Relaxed structures from a DFT study of SiH3(NMe2) adsorbed on Si(100)-(2×1), with one H on each dimer atom

They can include metastable forms and reference structures, such as a clean host or a free molecule. Learned potentials proposed many of the starting structures, and made any amorphous part.

A slab (C2H33NSi57), relaxed in r2SCAN+rVV10 with the first 32 atoms held:
93
Lattice="10.8715 0 0 0 10.8715 0 0 0 31" pbc="T T F"
H 0.806 0.806 5.006
H 6.239 0.804 5
H 1.912 1.912 5.006
H 7.35 1.914 5
H 3.524 3.524 5.006
H 8.957 3.522 5
H 4.63 4.63 5.006
H 10.068 4.632 5
H 0.804 6.239 5
H 6.242 6.242 5.006
H 7.348 7.348 5.006
H 1.914 7.35 5
H 3.522 8.957 5
H 8.959 8.959 5.006
H 4.632 10.068 5
H 10.066 10.066 5.006
Si 0 0 5.928
Si 5.436 0 5.928
Si 2.718 2.718 5.928
Si 8.154 2.718 5.928
Si 0 5.436 5.928
Si 5.436 5.436 5.928
Si 2.718 8.154 5.928
Si 8.154 8.154 5.928
Si 4.077 1.359 7.287
Si 9.513 1.359 7.287
Si 1.359 4.077 7.287
Si 6.795 4.077 7.287
Si 4.077 6.795 7.287
Si 9.513 6.795 7.287
Si 1.359 9.513 7.287
Si 6.795 9.513 7.287
Si 8.131 0.023 8.644
Si 5.459 2.695 8.643
Si 10.848 2.743 8.644
Si 8.177 5.413 8.644
Si 2.694 5.459 8.644
Si 0.023 8.13 8.644
Si 5.414 8.177 8.644
Si 2.742 10.849 8.643
Si 1.36 1.361 9.915
Si 4.076 4.076 9.917
Si 6.798 6.796 9.919
Si 9.512 9.51 9.918
Si 6.796 1.36 10.084
Si 9.513 4.079 10.086
Si 1.356 6.791 10.085
Si 4.078 9.513 10.083
Si 0 0.001 11.227
Si 2.717 2.719 11.234
Si 5.436 5.436 11.23
Si 8.158 8.15 11.24
Si 5.438 0 11.484
Si 8.154 2.72 11.485
Si 10.869 5.436 11.493
Si 2.717 8.152 11.479
Si 9.59 1.281 12.721
Si 4.003 1.436 12.722
Si 1.433 3.998 12.73
Si 6.717 4.154 12.725
Si 4.151 6.718 12.719
Si 9.438 6.87 12.742
Si 6.872 9.437 12.725
Si 1.283 9.588 12.715
Si 2.216 0.499 13.936
Si 0.515 2.198 13.936
Si 4.928 3.226 13.944
Si 3.224 4.928 13.937
Si 7.637 5.946 13.946
Si 5.936 7.649 13.941
Si 10.369 8.669 13.945
Si 8.662 10.367 13.943
H 10.762 5.383 15.201
H 2.589 0.121 15.332
H 0.138 2.546 15.337
H 5.304 2.85 15.34
H 2.841 5.314 15.326
H 7.98 5.564 15.348
H 5.556 8.024 15.336
H 10.765 8.319 15.34
H 8.287 10.748 15.338
Si 10.542 5.288 16.685
H 9.677 4.105 16.918
H 9.868 6.545 17.094
H 2.603 3.693 17.209
H 2.834 6.29 17.401
N 1.08 5.113 17.641
H 1.028 3.018 17.657
H 1.369 7.18 17.848
C 1.724 3.834 17.855
C 1.912 6.245 17.997
H 2.06 3.748 18.895
H 2.202 6.186 19.053

A slab (C2H33NSi57), relaxed in r2SCAN+rVV10 with the first 32 atoms held:
93
Lattice="10.8715 0 0 0 10.8715 0 0 0 31" pbc="T T F"
H 0.806 0.806 5.006
H 6.239 0.804 5
H 1.912 1.912 5.006
H 7.35 1.914 5
H 3.524 3.524 5.006
H 8.957 3.522 5
H 4.63 4.63 5.006
H 10.068 4.632 5
H 0.804 6.239 5
H 6.242 6.242 5.006
H 7.348 7.348 5.006
H 1.914 7.35 5
H 3.522 8.957 5
H 8.959 8.959 5.006
H 4.632 10.068 5
H 10.066 10.066 5.006
Si 0 0 5.928
Si 5.436 0 5.928
Si 2.718 2.718 5.928
Si 8.154 2.718 5.928
Si 0 5.436 5.928
Si 5.436 5.436 5.928
Si 2.718 8.154 5.928
Si 8.154 8.154 5.928
Si 4.077 1.359 7.287
Si 9.513 1.359 7.287
Si 1.359 4.077 7.287
Si 6.795 4.077 7.287
Si 4.077 6.795 7.287
Si 9.513 6.795 7.287
Si 1.359 9.513 7.287
Si 6.795 9.513 7.287
Si 8.131 0.023 8.644
Si 5.459 2.695 8.643
Si 10.848 2.743 8.644
Si 8.177 5.413 8.644
Si 2.694 5.459 8.643
Si 0.023 8.13 8.644
Si 5.414 8.177 8.644
Si 2.741 10.849 8.643
Si 1.36 1.362 9.915
Si 4.076 4.077 9.916
Si 6.798 6.797 9.919
Si 9.512 9.511 9.918
Si 6.796 1.36 10.084
Si 9.513 4.08 10.086
Si 1.355 6.792 10.085
Si 4.078 9.514 10.083
Si 0 0.003 11.227
Si 2.716 2.72 11.234
Si 5.436 5.437 11.229
Si 8.158 8.151 11.24
Si 5.438 0.001 11.484
Si 8.155 2.72 11.485
Si 10.868 5.436 11.494
Si 2.717 8.153 11.478
Si 9.591 1.283 12.723
Si 4.003 1.437 12.723
Si 1.433 3.999 12.73
Si 6.716 4.155 12.724
Si 4.152 6.72 12.718
Si 9.438 6.871 12.744
Si 6.872 9.438 12.726
Si 1.283 9.59 12.714
Si 2.217 0.5 13.936
Si 0.516 2.199 13.94
Si 4.927 3.228 13.944
Si 3.224 4.931 13.935
Si 7.635 5.947 13.945
Si 5.935 7.65 13.941
Si 10.369 8.672 13.944
Si 8.662 10.368 13.944
H 10.753 5.4 15.17
H 2.591 0.119 15.332
H 0.144 2.549 15.342
H 5.304 2.853 15.34
H 2.842 5.319 15.323
H 7.976 5.56 15.347
H 5.553 8.025 15.336
H 10.768 8.326 15.339
H 8.287 10.748 15.338
Si 10.55 5.343 16.657
H 9.736 4.135 16.938
H 9.829 6.585 17.035
H 2.691 3.889 17.239
H 2.806 6.493 17.298
N 1.103 5.257 17.601
H 1.135 3.163 17.68
H 1.309 7.34 17.725
C 1.795 4.012 17.865
C 1.891 6.434 17.905
H 2.115 3.97 18.913
H 2.193 6.43 18.96

A slab (C2H33NSi57), relaxed in r2SCAN+rVV10 with the first 32 atoms held:
93
Lattice="10.8715 0 0 0 10.8715 0 0 0 31" pbc="T T F"
H 0.806 0.806 5.006
H 6.239 0.804 5
H 1.912 1.912 5.006
H 7.35 1.914 5
H 3.524 3.524 5.006
H 8.957 3.522 5
H 4.63 4.63 5.006
H 10.068 4.632 5
H 0.804 6.239 5
H 6.242 6.242 5.006
H 7.348 7.348 5.006
H 1.914 7.35 5
H 3.522 8.957 5
H 8.959 8.959 5.006
H 4.632 10.068 5
H 10.066 10.066 5.006
Si 0 0 5.928
Si 5.436 0 5.928
Si 2.718 2.718 5.928
Si 8.154 2.718 5.928
Si 0 5.436 5.928
Si 5.436 5.436 5.928
Si 2.718 8.154 5.928
Si 8.154 8.154 5.928
Si 4.077 1.359 7.287
Si 9.513 1.359 7.287
Si 1.359 4.077 7.287
Si 6.795 4.077 7.287
Si 4.077 6.795 7.287
Si 9.513 6.795 7.287
Si 1.359 9.513 7.287
Si 6.795 9.513 7.287
Si 8.131 0.022 8.643
Si 5.458 2.694 8.644
Si 10.849 2.743 8.643
Si 8.178 5.413 8.644
Si 2.693 5.459 8.642
Si 0.023 8.13 8.644
Si 5.414 8.177 8.644
Si 2.742 10.849 8.644
Si 1.36 1.362 9.916
Si 4.073 4.076 9.915
Si 6.797 6.796 9.919
Si 9.511 9.511 9.918
Si 6.795 1.357 10.083
Si 9.515 4.079 10.086
Si 1.357 6.792 10.085
Si 4.078 9.512 10.083
Si -0.001 0.002 11.227
Si 2.716 2.719 11.237
Si 5.432 5.436 11.225
Si 8.156 8.153 11.24
Si 8.155 2.717 11.481
Si 0 5.436 11.494
Si 2.718 8.152 11.48
Si 5.438 10.87 11.486
Si 9.589 1.281 12.723
Si 4.002 1.434 12.724
Si 1.435 3.998 12.737
Si 6.716 4.153 12.711
Si 4.154 6.718 12.72
Si 9.438 6.872 12.738
Si 6.871 9.436 12.731
Si 1.282 9.589 12.713
Si 2.214 0.499 13.938
Si 0.51 2.198 13.945
Si 4.934 3.224 13.94
Si 3.233 4.928 13.943
Si 7.635 5.939 13.934
Si 5.939 7.646 13.946
Si 10.367 8.672 13.941
Si 8.66 10.368 13.949
H 2.588 0.117 15.333
H 0.132 2.551 15.345
H 5.318 2.85 15.334
H 2.876 5.309 15.341
H 7.994 5.54 15.321
H 5.554 8.016 15.34
H 10.774 8.329 15.334
H 8.289 10.752 15.343
H 10.739 5.253 15.444
C 0.113 5.48 16.496
H 0.678 6.414 16.513
H 8.8 3.87 16.569
H 8.342 7.765 16.61
H 0.771 4.679 16.853
N 9.81 5.577 17.332
C 9.133 4.31 17.52
Si 9.105 7.094 17.71
H 9.807 3.587 17.997
H 10.192 8.032 18.09
H 8.259 4.434 18.159
H 8.158 6.872 18.831
